Relaxed structures from a DFT study of these cases:
- Ga in place of one Ta atom 0.8 Å below the Si-terminated TaSi2(10-12) surface
- Ga in place of one Ta atom 1.2 Å below the Si-terminated TaSi2(10-12) surface
- Ga in place of one Ta atom 3.3 Å below the Si-terminated TaSi2(10-12) surface
- Ga in place of one Ta atom 4.2 Å below the Si-terminated TaSi2(10-12) surface

They can include metastable forms, forms that only their symmetry keeps from distorting, and reference structures, such as a clean host or a free molecule. Many lattices were held, and may come from another functional. Learned potentials proposed many of the starting structures, and made any amorphous part.

A slab (1 Ga, 52 Si and 23 Ta atoms), relaxed in rev-vdW-DF2 with the first 24 atoms held:
76
Lattice="9.6002 0 0 0 10.607 0 0 0 23.9" pbc="T T F"
Si 1.147 6.573 5.538
Si 5.947 6.573 5.538
Si 3.547 10.157 5.5
Si 8.347 10.157 5.5
Si 2.4 2.47 5.988
Si 7.2 2.47 5.988
Si 3.654 5.536 6.361
Si 8.454 5.536 6.361
Ta 1.2 9.047 6.38
Ta 6 9.047 6.38
Ta 0 1.433 6.81
Ta 4.8 1.433 6.81
Ta 1.2 4.425 7.24
Ta 6 4.425 7.24
Si 3.654 7.937 7.259
Si 8.454 7.937 7.259
Si 2.4 0.395 7.632
Si 7.2 0.395 7.632
Si 3.547 3.315 8.12
Si 8.347 3.315 8.12
Si 1.147 6.899 8.082
Si 5.947 6.899 8.082
Si 0 9.819 8.569
Si 4.8 9.819 8.569
Si 1.259 2.266 8.922
Si 6.055 2.262 8.916
Ta 3.591 5.796 8.979
Ta 8.391 5.79 8.992
Ta 2.395 8.765 9.418
Ta 7.191 8.776 9.411
Ta 3.599 1.161 9.833
Ta 8.395 1.156 9.819
Si 1.251 4.68 9.816
Si 6.041 4.666 9.83
Si 4.797 7.759 10.232
Si 0.007 7.766 10.254
Si 1.144 0.046 10.705
Si 5.926 0.042 10.713
Si 8.336 3.648 10.663
Si 3.551 3.663 10.658
Si 7.156 6.565 11.148
Si 2.376 6.611 11.156
Ta 6.012 2.524 11.522
Ta 1.201 2.55 11.537
Si 3.637 9.629 11.565
Si 8.437 9.634 11.554
Ta 9.597 5.556 11.933
Ta 4.809 5.556 11.991
Si 3.648 1.43 12.443
Si 8.461 1.435 12.409
Ta 1.151 8.547 12.536
Ta 5.992 8.496 12.469
Si 2.385 4.505 12.75
Si 7.235 4.461 12.842
Si 1.13 0.48 13.227
Si 8.309 7.419 13.243
Si 5.924 0.39 13.305
Si 3.485 7.415 13.331
Si 4.764 3.345 13.615
Si 9.543 3.405 13.691
Ta 3.579 9.891 14.133
Ta 8.343 9.927 14.102
Si 1.304 6.355 14.151
Si 5.926 6.384 14.326
Ta 7.181 2.261 14.478
Ta 2.364 2.38 14.493
Ta 3.569 5.226 14.919
Si 6.029 8.973 15.139
Si 1.222 9.776 15.311
Si 4.791 1.165 15.39
Si 0.004 1.35 15.38
Si 9.477 7.831 15.354
Ga 7.898 4.841 15.472
Si 1.1 4.357 15.668
Si 4.029 7.697 15.707
Si 5.315 3.509 15.916

A slab (1 Ga, 52 Si and 23 Ta atoms), relaxed in rev-vdW-DF2 with the first 24 atoms held:
76
Lattice="9.6002 0 0 0 10.607 0 0 0 23.9" pbc="T T F"
Si 1.147 6.573 5.538
Si 5.947 6.573 5.538
Si 3.547 10.157 5.5
Si 8.347 10.157 5.5
Si 2.4 2.47 5.988
Si 7.2 2.47 5.988
Si 3.654 5.536 6.361
Si 8.454 5.536 6.361
Ta 1.2 9.047 6.38
Ta 6 9.047 6.38
Ta 0 1.433 6.81
Ta 4.8 1.433 6.81
Ta 1.2 4.425 7.24
Ta 6 4.425 7.24
Si 3.654 7.937 7.259
Si 8.454 7.937 7.259
Si 2.4 0.395 7.632
Si 7.2 0.395 7.632
Si 3.547 3.315 8.12
Si 8.347 3.315 8.12
Si 1.147 6.899 8.082
Si 5.947 6.899 8.082
Si 0 9.819 8.569
Si 4.8 9.819 8.569
Si 1.254 2.267 8.929
Si 6.053 2.263 8.917
Ta 3.59 5.789 8.978
Ta 8.39 5.789 8.971
Ta 2.389 8.772 9.414
Ta 7.194 8.763 9.408
Ta 3.604 1.164 9.828
Ta 8.397 1.158 9.837
Si 1.245 4.679 9.822
Si 6.044 4.677 9.823
Si 9.586 7.747 10.228
Si 4.795 7.751 10.219
Si 5.94 0.044 10.702
Si 1.116 0.053 10.694
Si 8.332 3.639 10.707
Si 3.543 3.652 10.686
Si 2.374 6.574 11.148
Si 7.19 6.554 11.169
Ta 5.978 2.526 11.501
Ta 1.173 2.545 11.559
Si 3.658 9.638 11.557
Si 8.449 9.652 11.566
Ta 4.801 5.569 11.947
Ta 0.013 5.549 11.962
Si 3.646 1.442 12.416
Ta 1.191 8.525 12.418
Ta 5.984 8.53 12.405
Si 8.288 1.486 12.527
Si 2.399 4.509 12.781
Si 7.165 4.491 12.816
Si 1.113 0.406 13.216
Si 6.006 0.437 13.313
Si 3.533 7.408 13.269
Si 8.338 7.389 13.316
Si 4.907 3.207 13.826
Si 9.582 3.294 13.77
Ta 3.549 9.876 14.142
Si 6.001 6.43 14.229
Ta 8.386 9.87 14.172
Si 1.206 6.361 14.276
Ta 2.423 2.328 14.475
Ta 3.652 5.212 14.902
Ta 8.408 5.252 14.943
Si 5.966 8.897 15.013
Si 1.232 8.866 15.072
Si 4.71 1.257 15.399
Si 0.763 0.655 15.559
Ga 7.138 1.11 15.712
Si 1.185 4.332 15.727
Si 8.817 7.639 15.741
Si 3.862 7.663 15.69
Si 6.032 4.54 15.759

A slab (1 Ga, 52 Si and 23 Ta atoms), relaxed in rev-vdW-DF2 with the first 24 atoms held:
76
Lattice="9.6002 0 0 0 10.607 0 0 0 23.9" pbc="T T F"
Si 1.147 6.573 5.538
Si 5.947 6.573 5.538
Si 3.547 10.157 5.5
Si 8.347 10.157 5.5
Si 2.4 2.47 5.988
Si 7.2 2.47 5.988
Si 3.654 5.536 6.361
Si 8.454 5.536 6.361
Ta 1.2 9.047 6.38
Ta 6 9.047 6.38
Ta 0 1.433 6.81
Ta 4.8 1.433 6.81
Ta 1.2 4.425 7.24
Ta 6 4.425 7.24
Si 3.654 7.937 7.259
Si 8.454 7.937 7.259
Si 2.4 0.395 7.632
Si 7.2 0.395 7.632
Si 3.547 3.315 8.12
Si 8.347 3.315 8.12
Si 1.147 6.899 8.082
Si 5.947 6.899 8.082
Si 0 9.819 8.569
Si 4.8 9.819 8.569
Si 1.253 2.267 8.929
Si 6.055 2.262 8.92
Ta 3.588 5.788 8.982
Ta 8.391 5.79 8.972
Ta 2.39 8.775 9.414
Ta 7.195 8.765 9.413
Ta 3.598 1.162 9.828
Ta 8.398 1.155 9.824
Si 1.246 4.679 9.825
Si 6.043 4.679 9.825
Si 9.592 7.746 10.231
Si 4.792 7.755 10.22
Si 1.118 0.051 10.696
Si 5.937 0.05 10.704
Si 8.336 3.641 10.705
Si 3.545 3.651 10.685
Si 2.374 6.58 11.153
Si 7.189 6.566 11.166
Ta 5.986 2.534 11.509
Ta 1.172 2.54 11.556
Si 3.659 9.637 11.566
Si 8.457 9.643 11.569
Ta 0.007 5.549 11.967
Ta 4.798 5.571 11.957
Si 3.653 1.448 12.411
Ta 1.19 8.528 12.433
Ta 5.985 8.531 12.407
Si 8.32 1.455 12.47
Si 2.394 4.499 12.787
Si 7.169 4.529 12.787
Si 1.136 0.4 13.241
Si 6.022 0.422 13.304
Si 3.526 7.42 13.288
Si 8.336 7.401 13.323
Si 4.88 3.232 13.802
Si 0.026 3.29 13.776
Si 6.004 6.432 14.213
Ta 3.577 9.901 14.151
Ta 8.387 9.9 14.171
Si 1.202 6.377 14.267
Ta 2.433 2.311 14.476
Ta 3.652 5.221 14.907
Ta 8.401 5.215 14.949
Si 6.004 8.934 15.045
Si 1.233 8.928 15.098
Ga 7.467 2.003 15.272
Si 4.867 1.245 15.393
Si 0.633 0.752 15.557
Si 1.21 4.348 15.732
Si 8.869 7.63 15.734
Si 3.966 7.671 15.698
Si 6.007 4.59 15.814

A slab (1 Ga, 52 Si and 23 Ta atoms), relaxed in rev-vdW-DF2 with the first 24 atoms held:
76
Lattice="9.6002 0 0 0 10.607 0 0 0 23.9" pbc="T T F"
Si 1.147 6.573 5.538
Si 5.947 6.573 5.538
Si 3.547 10.157 5.5
Si 8.347 10.157 5.5
Si 2.4 2.47 5.988
Si 7.2 2.47 5.988
Si 3.654 5.536 6.361
Si 8.454 5.536 6.361
Ta 1.2 9.047 6.38
Ta 6 9.047 6.38
Ta 0 1.433 6.81
Ta 4.8 1.433 6.81
Ta 1.2 4.425 7.24
Ta 6 4.425 7.24
Si 3.654 7.937 7.259
Si 8.454 7.937 7.259
Si 2.4 0.395 7.632
Si 7.2 0.395 7.632
Si 3.547 3.315 8.12
Si 8.347 3.315 8.12
Si 1.147 6.899 8.082
Si 5.947 6.899 8.082
Si 0 9.819 8.569
Si 4.8 9.819 8.569
Si 1.254 2.272 8.933
Si 6.049 2.259 8.939
Ta 3.581 5.785 8.964
Ta 8.383 5.784 8.979
Ta 2.403 8.758 9.426
Ta 7.2 8.774 9.382
Ta 3.605 1.162 9.838
Ta 8.404 1.172 9.826
Si 1.229 4.682 9.829
Si 6.043 4.672 9.833
Si 9.574 7.756 10.218
Si 4.862 7.713 10.3
Si 5.945 0.036 10.689
Si 1.127 0.053 10.724
Si 3.533 3.662 10.691
Si 8.337 3.665 10.686
Si 2.388 6.574 11.146
Si 7.099 6.679 11.103
Si 3.641 9.657 11.543
Si 8.447 9.659 11.542
Ta 5.996 2.53 11.567
Ta 1.188 2.551 11.554
Ta 4.776 5.553 11.98
Ta 9.557 5.586 11.977
Si 3.635 1.434 12.443
Si 8.456 1.438 12.433
Ta 1.176 8.522 12.41
Si 2.346 4.512 12.803
Si 7.161 4.527 12.785
Ga 5.802 8.386 13.149
Si 1.116 0.368 13.33
Si 5.94 0.397 13.31
Si 8.334 7.439 13.313
Si 3.329 7.344 13.396
Si 4.775 3.313 13.782
Si 9.581 3.268 13.812
Ta 3.514 9.894 14.115
Ta 8.319 9.896 14.146
Si 1.142 6.44 14.326
Si 5.978 6.215 14.412
Ta 2.373 2.281 14.502
Ta 7.177 2.321 14.493
Ta 8.38 5.248 14.91
Ta 3.573 5.238 14.952
Si 1.171 8.998 15.098
Si 0.033 1.258 15.367
Si 4.822 1.273 15.408
Si 5.916 9.643 15.547
Si 4.324 7.728 15.649
Si 1.154 4.347 15.708
Si 8.789 7.687 15.714
Si 5.919 4.216 15.796

A slab (1 Ga, 52 Si and 23 Ta atoms), relaxed in rev-vdW-DF2 with the first 24 atoms held:
76
Lattice="9.6002 0 0 0 10.607 0 0 0 23.9" pbc="T T F"
Si 1.147 6.573 5.538
Si 5.947 6.573 5.538
Si 3.547 10.157 5.5
Si 8.347 10.157 5.5
Si 2.4 2.47 5.988
Si 7.2 2.47 5.988
Si 3.654 5.536 6.361
Si 8.454 5.536 6.361
Ta 1.2 9.047 6.38
Ta 6 9.047 6.38
Ta 0 1.433 6.81
Ta 4.8 1.433 6.81
Ta 1.2 4.425 7.24
Ta 6 4.425 7.24
Si 3.654 7.937 7.259
Si 8.454 7.937 7.259
Si 2.4 0.395 7.632
Si 7.2 0.395 7.632
Si 3.547 3.315 8.12
Si 8.347 3.315 8.12
Si 1.147 6.899 8.082
Si 5.947 6.899 8.082
Si 0 9.819 8.569
Si 4.8 9.819 8.569
Si 1.255 2.268 8.934
Si 6.049 2.256 8.943
Ta 3.574 5.769 8.958
Ta 8.387 5.784 8.977
Ta 2.394 8.768 9.424
Ta 7.195 8.773 9.395
Ta 3.606 1.16 9.846
Ta 8.398 1.168 9.832
Si 1.229 4.672 9.827
Si 6.04 4.665 9.838
Si 4.794 7.708 10.158
Si 9.572 7.766 10.218
Si 5.953 0.047 10.724
Si 1.11 0.068 10.726
Si 3.545 3.669 10.699
Si 8.338 3.658 10.691
Si 2.368 6.567 11.139
Si 7.151 6.639 11.115
Ta 6.004 2.524 11.576
Ta 1.201 2.555 11.55
Si 3.543 9.711 11.556
Si 8.461 9.671 11.562
Ta 4.78 5.591 11.98
Ta 9.565 5.577 11.968
Si 8.467 1.453 12.442
Ta 1.177 8.531 12.411
Si 3.655 1.453 12.451
Ga 5.571 8.323 12.483
Si 2.361 4.52 12.802
Si 7.153 4.533 12.788
Si 1.164 0.376 13.337
Si 8.364 7.444 13.306
Si 5.99 0.339 13.424
Si 3.299 7.327 13.381
Si 4.79 3.297 13.81
Si 9.589 3.292 13.8
Ta 8.384 9.903 14.149
Ta 3.554 9.868 14.152
Si 1.134 6.448 14.326
Si 5.963 6.351 14.421
Ta 2.385 2.311 14.501
Ta 7.186 2.341 14.498
Ta 8.378 5.274 14.901
Si 6.045 8.843 14.914
Ta 3.582 5.249 14.954
Si 1.2 8.968 15.105
Si 0.045 1.27 15.343
Si 4.828 1.33 15.355
Si 1.151 4.36 15.704
Si 3.919 7.711 15.703
Si 8.801 7.704 15.727
Si 5.944 4.293 15.763

A slab (1 Ga, 52 Si and 23 Ta atoms), relaxed in rev-vdW-DF2 with the first 24 atoms held:
76
Lattice="9.6002 0 0 0 10.607 0 0 0 23.9" pbc="T T F"
Si 1.147 6.573 5.538
Si 5.947 6.573 5.538
Si 3.547 10.157 5.5
Si 8.347 10.157 5.5
Si 2.4 2.47 5.988
Si 7.2 2.47 5.988
Si 3.654 5.536 6.361
Si 8.454 5.536 6.361
Ta 1.2 9.047 6.38
Ta 6 9.047 6.38
Ta 0 1.433 6.81
Ta 4.8 1.433 6.81
Ta 1.2 4.425 7.24
Ta 6 4.425 7.24
Si 3.654 7.937 7.259
Si 8.454 7.937 7.259
Si 2.4 0.395 7.632
Si 7.2 0.395 7.632
Si 3.547 3.315 8.12
Si 8.347 3.315 8.12
Si 1.147 6.899 8.082
Si 5.947 6.899 8.082
Si 0 9.819 8.569
Si 4.8 9.819 8.569
Si 1.259 2.27 8.932
Si 6.003 2.225 8.977
Ta 3.592 5.801 8.974
Ta 8.382 5.775 8.989
Ta 2.396 8.769 9.413
Ta 7.204 8.768 9.398
Ta 3.601 1.172 9.817
Ta 8.41 1.151 9.841
Si 1.272 4.675 9.834
Si 6.035 4.68 9.851
Si 4.808 7.764 10.212
Si 9.595 7.759 10.212
Si 1.157 0.063 10.721
Si 5.95 0.05 10.655
Si 3.558 3.691 10.676
Si 8.411 3.669 10.67
Si 7.185 6.603 11.145
Si 2.388 6.588 11.151
Si 3.663 9.665 11.546
Ta 1.237 2.562 11.562
Si 8.457 9.643 11.556
Ga 6.389 2.285 11.792
Ta 0.006 5.58 11.984
Ta 4.816 5.622 11.989
Si 3.663 1.471 12.395
Ta 1.192 8.524 12.399
Ta 5.995 8.563 12.401
Si 8.686 1.364 12.522
Si 2.413 4.56 12.794
Si 7.165 4.569 12.828
Si 8.344 7.434 13.284
Si 3.541 7.452 13.284
Si 1.256 0.354 13.384
Si 6.054 0.25 13.619
Si 0.045 3.356 13.795
Si 4.862 3.435 13.75
Ta 3.63 9.919 14.108
Ta 8.443 9.88 14.163
Si 1.213 6.458 14.311
Si 6.017 6.465 14.317
Ta 2.462 2.375 14.462
Ta 7.243 2.361 14.467
Ta 3.623 5.314 14.951
Ta 8.429 5.289 14.955
Si 1.261 8.887 15.044
Si 6.061 8.832 15.1
Si 0.076 1.365 15.336
Si 4.847 1.464 15.32
Si 1.22 4.377 15.726
Si 6.001 4.399 15.746
Si 3.866 7.747 15.699
Si 8.683 7.711 15.698
